Relaxed crystal structures

Y2SbS3 (P-3m1), relaxed in r2SCAN+rVV10:
{"group": "P-3m1", "cell": {"a": 4.018, "c": 23.251}, "sites": [["Sb", "2d", "1/3", "2/3", 0.0352], ["S", "2c", 0, 0, 0.1754], ["Y", "2d", "2/3", "1/3", 0.2279], ["S", "2d", "1/3", "2/3", 0.3043], ["Y", "2c", 0, 0, 0.381], ["S", "2d", "2/3", "1/3", 0.4332]]}

Sb2Si3S6 (P-1), relaxed in r2SCAN+rVV10:
{"group": "P-1", "cell": {"a": 8.117, "b": 7.276, "c": 20.48, "alpha": 81.29, "beta": 89.78, "gamma": 88.62}, "sites": [["Sb", "2i", -0.0103, 0.3182, 0.0393], ["Sb", "2i", 0.4862, 0.3201, 0.0403], ["Sb", "2i", 0.2613, 0.8161, 0.0386], ["Sb", "2i", 0.7587, 0.8188, 0.0397], ["Si", "2i", 0.1249, 0.1249, 0.5004], ["Si", "2i", 0.3749, 0.3753, 0.4995], ["Si", "2i", 0.8747, 0.4785, 0.2555], ["Si", "2i", 0.1236, 0.7296, 0.2572], ["Si", "2i", 0.3755, 0.9763, 0.2584], ["Si", "2i", 0.6265, 0.2247, 0.2578], ["S", "2i", 0.0971, 0.9058, 0.4434], ["S", "2i", 0.1525, 0.3928, 0.4435], ["S", "2i", 0.5972, 0.4057, 0.4434], ["S", "2i", 0.6528, 0.8926, 0.4436], ["S", "2i", 0.8493, 0.2111, 0.3133], ["S", "2i", 0.9014, 0.6965, 0.3132], ["S", "2i", 0.3451, 0.7074, 0.3141], ["S", "2i", 0.4049, 0.197, 0.3145], ["S", "2i", 0.6539, 0.49, 0.1987], ["S", "2i", 0.0943, 0.5156, 0.1979], ["S", "2i", 0.1535, 0.9997, 0.2022], ["S", "2i", 0.5983, 0.0015, 0.2027]]}

Sb2Si3S6 (I-43m), relaxed in r2SCAN+rVV10:
{"group": "I-43m", "cell": {"a": 10.198}, "sites": [["Si", "12d", 0.25, 0.5, 0], ["S", "24g", 0.1384, 0.1384, 0.3878], ["Sb", "8c", 0.9027, 0.9027, 0.9027]]}

Sb2Si3S6 (P-1), relaxed in r2SCAN:
{"group": "P-1", "cell": {"a": 8.228, "b": 7.303, "c": 21.844, "alpha": 81.79, "beta": 89.81, "gamma": 89.33}, "sites": [["Sb", "2i", -0.0039, 0.3187, 0.0368], ["Sb", "2i", 0.4948, 0.3195, 0.0372], ["Sb", "2i", 0.2539, 0.8177, 0.0364], ["Sb", "2i", 0.7528, 0.819, 0.0368], ["Si", "2i", 0.125, 0.1249, 0.5003], ["Si", "2i", 0.375, 0.3752, 0.4997], ["Si", "2i", 0.8758, 0.4787, 0.258], ["Si", "2i", 0.1251, 0.7295, 0.259], ["Si", "2i", 0.3764, 0.9773, 0.2597], ["Si", "2i", 0.6271, 0.2262, 0.2594], ["S", "2i", 0.0934, 0.9061, 0.4465], ["S", "2i", 0.157, 0.3895, 0.4465], ["S", "2i", 0.5934, 0.4062, 0.4466], ["S", "2i", 0.6571, 0.8895, 0.4466], ["S", "2i", 0.8455, 0.2143, 0.3122], ["S", "2i", 0.9064, 0.6972, 0.3119], ["S", "2i", 0.3422, 0.7122, 0.3128], ["S", "2i", 0.4092, 0.1968, 0.313], ["S", "2i", 0.6587, 0.4891, 0.2044], ["S", "2i", 0.0927, 0.5136, 0.204], ["S", "2i", 0.159, 0.9951, 0.2062], ["S", "2i", 0.595, 0.0052, 0.2067]]}

Sb2Si3S6 (P-1), relaxed in r2SCAN+rVV10:
{"group": "P-1", "cell": {"a": 8.088, "b": 5.727, "c": 24.305, "alpha": 88.54, "beta": 94.55, "gamma": 89.93}, "sites": [["Sb", "2i", 0.014, 0.5703, 0.0562], ["Sb", "2i", 0.2649, 0.9206, 0.0572], ["Sb", "2i", 0.5136, 0.5657, 0.0566], ["Sb", "2i", 0.7616, 0.9202, 0.0556], ["Si", "2i", 0.812, 0.032, 0.2237], ["Si", "2i", 0.5577, 0.8477, 0.2819], ["Si", "2i", 1.0439, 0.5302, 0.2243], ["Si", "2i", 0.3256, 0.3462, 0.2816], ["Si", "2i", 0.1409, 0.0859, 0.5285], ["Si", "2i", 0.6274, 0.4153, 0.4709], ["S", "2i", 0.815, 0.3839, 0.1929], ["S", "2i", 0.5552, 0.494, 0.312], ["S", "2i", 1.0276, -0.1168, 0.1937], ["S", "2i", 0.344, 0.9952, 0.3132], ["S", "2i", 0.7991, 0.9704, 0.3102], ["S", "2i", 0.5707, -0.0899, 0.1953], ["S", "2i", 0.2699, 0.4058, 0.1949], ["S", "2i", 0.0991, 0.4696, 0.3108], ["S", "2i", 0.159, 0.43, 0.5602], ["S", "2i", 0.63, 1.0684, 0.4409], ["S", "2i", -0.0849, 0.9558, 0.558], ["S", "2i", 0.6144, 0.4564, 0.5575]]}
